Relaxed structures from a DFT study of gaseous In(OMe)3; name: trimethoxoindium

They can include metastable forms and fragments. An ion may have rearranged or come apart. Learned potentials proposed many of the starting structures.

The neutral form of In(OMe)3 (3 C, 9 H, 1 In and 3 O atoms, singlet), relaxed in ωB97X-D3(BJ):
16
pbc="F F F"
In -0.004 -0.007 -0.001
C 1.511 0.092 -2.521
O 0.333 0.529 -1.864
H 1.496 0.479 -3.555
H 2.43 0.466 -2.034
H 1.583 -1.01 -2.574
C -2.542 1.459 0.242
O -1.616 0.632 0.927
H -3.045 0.929 -0.587
H -2.072 2.368 -0.177
H -3.318 1.781 0.958
C 1.032 -1.55 2.279
O 1.279 -1.167 0.937
H 1.884 -2.157 2.631
H 0.117 -2.163 2.381
H 0.932 -0.683 2.957

The cation of In(OMe)3 (3 C, 9 H, 1 In and 3 O atoms, charge +1, doublet), relaxed in ωB97X-D3(BJ):
16
pbc="F F F"
In 0.643 -0.375 -0.028
C 1.289 0.501 -2.793
O 0.37 0.534 -1.684
H 0.842 1.113 -3.59
H 2.265 0.934 -2.523
H 1.429 -0.523 -3.172
C -2.178 1.192 0.104
O -1.311 0.4 0.807
H -3.144 0.628 0.056
H -1.823 1.489 -0.893
H -2.463 2.049 0.757
C 0.777 -1.584 2.644
O 1.392 -1.458 1.349
H 1.391 -2.3 3.208
H -0.25 -1.977 2.576
H 0.769 -0.623 3.183

The anion of In(OMe)3 (3 C, 9 H, 1 In and 3 O atoms, charge -1, doublet), relaxed in ωB97X-D3(BJ):
16
pbc="F F F"
In -0.963 -0.824 -0.688
C 1.111 0.219 -2.556
O -0.211 0.42 -2.159
H 1.479 1.1 -3.128
H 1.806 0.068 -1.703
H 1.235 -0.663 -3.226
C -1.449 1.566 0.957
O -2.089 0.388 0.565
H -1.148 2.206 0.099
H -0.526 1.384 1.552
H -2.125 2.177 1.596
C 0.565 -1.614 1.761
O 0.74 -1.26 0.427
H 1.51 -1.466 2.33
H 0.283 -2.685 1.896
H -0.218 -1.017 2.278
